Relaxed structures: R-3c GaF3(01-12) on Pca21 ZrO2(100)

1 cell of GaF3(01-12) on 1 of ZrO2(100), with [2-1-10] along [010]; the film is strained by +4.9% and −2.3% in the plane and +0.5% along its normal. The learned potential PET-MAD placed the film on the substrate, for up to three pairs of terminations. DFT then relaxed up to 6 Å on each side of the interface, with the rest of the substrate held and the rest of the film rigid, and the same atoms of each slab alone.

The interface (36 F, 12 Ga, 28 O and 14 Zr atoms), relaxed in r2SCAN+rVV10:
90
Lattice="5.0641 0 0 0 5.0854 0 0 0 53.76" pbc="T T F"
O 0.026 3.837 7.166
O 2.509 1.144 7.348
Zr 1.216 2.555 8.115
Zr 3.831 5.036 8.271
O 2.74 3.485 8.97
O 0.097 1.267 9.227
O 0.111 3.8 9.764
O 2.765 0.863 10.093
Zr 3.851 2.543 10.712
Zr 1.19 5.065 11
O 2.205 3.311 11.595
O 4.886 1.264 12.013
O 4.88 3.803 12.335
O 2.175 0.709 12.806
Zr 1.179 2.551 13.342
Zr 3.885 0.008 13.666
O 2.889 3.252 14.202
O 0.195 1.272 14.73
O 0.195 3.814 14.914
O 2.889 0.709 15.442
Zr 3.885 2.551 15.978
Zr 1.179 0.008 16.302
O 2.175 3.252 16.838
O 4.869 1.272 17.366
O 4.869 3.814 17.55
O 2.175 0.709 18.078
Zr 1.179 2.551 18.614
Zr 3.885 0.008 18.938
O 2.889 3.252 19.474
O 0.183 1.27 19.979
O 0.204 3.814 20.197
O 2.87 0.723 20.713
Zr 3.884 2.54 21.246
Zr 1.19 5.082 21.578
O 2.206 3.293 22.176
O 4.911 1.251 22.572
O 4.825 3.798 22.799
O 2.241 0.776 23.401
Zr 1.144 2.514 23.892
Zr 3.877 5.005 24.209
O 2.625 3.439 25.002
O 0.079 1.234 25.147
F 0.185 3.78 25.217
F 3.352 0.253 26.467
Ga 2.464 3.674 26.929
Ga 5.018 1.196 27.032
F 4.105 2.806 27.094
F 0.943 4.715 27.344
F 1.559 2.108 27.357
F 4.385 1.077 28.801
F 2.854 3.906 28.801
F 0.756 2.943 30.134
F 1.39 0.427 30.201
Ga 4.868 1.375 30.597
Ga 2.329 3.928 30.585
F 3.297 2.358 31.037
F 3.904 4.904 31.037
F 0.436 1.544 32.357
F 1.711 4.086 32.357
F 3.295 0.741 33.678
F 3.905 3.281 33.678
Ga 4.867 1.725 34.13
Ga 2.336 4.27 34.134
F 0.765 0.169 34.587
F 1.372 2.715 34.588
F 4.243 1.897 35.907
F 2.968 4.441 35.907
F 1.373 1.093 37.228
F 0.763 3.637 37.228
Ga 4.868 2.081 37.684
Ga 2.336 4.622 37.681
F 3.904 0.526 38.139
F 3.297 3.066 38.138
F 0.436 2.252 39.458
F 1.711 4.794 39.458
F 3.295 1.449 40.779
F 3.905 3.99 40.779
Ga 2.328 4.966 41.192
Ga 4.857 2.429 41.267
F 0.777 0.869 41.678
F 1.363 3.415 41.679
F 3.004 0.024 42.93
F 4.296 2.565 43.084
F 1.292 1.656 44.428
F 0.723 4.292 44.367
Ga 2.301 0.139 44.624
Ga 4.794 2.712 44.961
F 3.16 3.728 45.245
F 3.703 1.15 45.291
F 0.329 2.875 46.59

The strained slab of R-3c GaF3(01-12) alone (36 F and 12 Ga atoms), relaxed in r2SCAN+rVV10:
48
Lattice="5.0641 0 0 0 5.0854 0 0 0 34.56" pbc="T T F"
F 1.804 3.472 6.597
F 3.495 0.113 7.895
F 4.038 2.619 7.943
Ga 2.404 3.635 8.227
Ga 4.896 1.124 8.563
F 1.41 2.055 8.82
F 0.843 4.693 8.759
F 2.903 3.784 10.104
F 4.194 1.238 10.258
F 1.359 0.393 11.512
F 0.771 2.934 11.507
Ga 2.343 3.918 11.92
Ga 4.872 1.383 11.996
F 3.294 2.358 12.409
F 3.901 4.904 12.41
F 0.433 1.544 13.729
F 1.708 4.086 13.73
F 3.292 0.741 15.051
F 3.902 3.281 15.05
Ga 4.865 1.725 15.503
Ga 2.333 4.27 15.506
F 0.762 0.169 15.96
F 1.369 2.715 15.961
F 4.24 1.897 17.28
F 2.965 4.441 17.28
F 1.37 1.093 18.601
F 0.76 3.638 18.601
Ga 4.865 2.082 19.057
Ga 2.333 4.622 19.054
F 3.901 0.526 19.511
F 3.294 3.066 19.511
F 0.433 2.252 20.831
F 1.708 4.794 20.831
F 3.292 1.449 22.152
F 3.902 3.99 22.151
Ga 4.854 2.429 22.64
Ga 2.325 4.966 22.565
F 0.774 0.87 23.051
F 1.36 3.415 23.052
F 3.001 0.024 24.302
F 4.294 2.565 24.457
F 0.72 4.292 25.74
F 1.289 1.656 25.801
Ga 2.299 0.139 25.997
Ga 4.792 2.712 26.333
F 3.158 3.729 26.618
F 3.7 1.15 26.663
F 0.326 2.875 27.963
